Relaxed surfaces of VNTa (P4/nmm)

Miller indices refer to the conventional cell with roughly a = 3.1 Å, c = 7.5 Å. A slab's termination, or an adsorbate's site, needn't be the most stable one. Unless it was free, the lattice is the bulk crystal's, which may come from another functional.

A (001) slab (4 N, 4 Ta and 4 V atoms), relaxed in r2SCAN:
12
Lattice="3.0507 0 0 0 3.0507 0 0 0 27.7879" pbc="T T F"
N 0.763 0.763 7.431
Ta 2.288 2.288 7.795
V 0.763 0.763 9.56
V 2.288 2.288 10.795
Ta 0.763 0.763 12.581
N 2.288 2.288 12.905
N 0.763 0.763 14.883
Ta 2.288 2.288 15.206
V 0.763 0.763 16.993
V 2.288 2.288 18.228
Ta 0.763 0.763 19.993
N 2.288 2.288 20.357
